Relaxed point defects in La2Zn6Si3 (P-62m)

Each is one defect in a periodic cell, named by the atoms that it adds and removes. Nearby atoms may have rearranged, and its site needn't be the most stable one. Unless it was free, the lattice is the bulk crystal's, which may come from another functional.

One interstitial N atom (La12NSi18Zn36), relaxed in r2SCAN with the lattice free:
67
Lattice="3.7483 -6.5946 -8.1936 -7.5852 -0.0512 -8.1936 3.8365 6.6449 -8.1932" pbc="T T T"
Zn -0.711 -1.258 -20.484
Zn 1.464 -0.022 -20.489
Zn -0.728 1.244 -20.489
Zn -2.679 -4.666 -18.454
Si -1.41 -2.469 -18.446
Zn 1.127 -1.984 -18.444
Zn -2.258 -0.029 -18.444
Si 2.816 -0.005 -18.441
Zn 5.285 0.174 -18.431
Zn 1.141 1.95 -18.436
Si -1.389 2.423 -18.441
Zn -2.469 4.65 -18.431
La -3.79 -2.263 -16.379
Zn -0.713 -1.261 -16.406
Zn 1.462 -0.03 -16.393
Zn -0.734 1.238 -16.393
La 3.808 2.229 -16.358
La 0.05 4.399 -16.358
Si -1.408 -2.466 -14.358
Zn 1.155 -1.958 -14.41
Zn -2.25 0.008 -14.41
Zn -2.685 -4.677 -14.339
Si 2.827 0.008 -14.344
Zn 5.337 0.062 -14.314
Zn 1.13 1.93 -14.345
Si -1.383 2.439 -14.344
Zn -2.591 4.64 -14.314
La -0.014 -4.403 -12.315
La -3.783 -2.227 -12.315
La 3.802 -2.206 -12.331
Zn -0.738 -1.305 -12.299
Zn 1.419 -0.087 -12.32
Zn -0.761 1.172 -12.32
La -3.788 2.176 -12.331
La 3.664 2.27 -12.167
La 0.157 4.295 -12.167
Si 2.389 -4.18 -10.25
Zn 1.122 -2.045 -10.265
Zn -2.309 -0.064 -10.265
Si 2.808 -0.123 -10.257
Si -4.792 -0.034 -10.25
Zn 0.906 1.542 -10.251
Si -1.487 2.357 -10.257
N 1.866 3.205 -10.266
Si 2.714 4.674 -10.254
Si -1.427 -2.498 -10.244
La 3.671 2.288 -8.346
La 0.169 4.31 -8.346
Zn -0.74 -1.309 -8.189
Zn 1.419 -0.083 -8.198
Zn -0.759 1.174 -8.198
La -3.79 2.167 -8.186
Zn 3.083 -5.289 -8.146
Zn -6.099 0.012 -8.146
Zn 3.187 5.494 -8.045
Si 2.843 0.041 -6.198
Zn 1.157 1.977 -6.164
Si -1.363 2.469 -6.198
Si 2.435 4.191 -6.153
Si 2.341 -4.127 -6.116
Si -1.426 -2.496 -6.138
Zn 1.129 -1.941 -6.143
Si -4.722 -0.049 -6.116
Zn -2.222 -0.006 -6.143
Zn -0.652 -1.157 -4.267
Zn 1.485 0.06 -4.158
Zn -0.667 1.302 -4.158
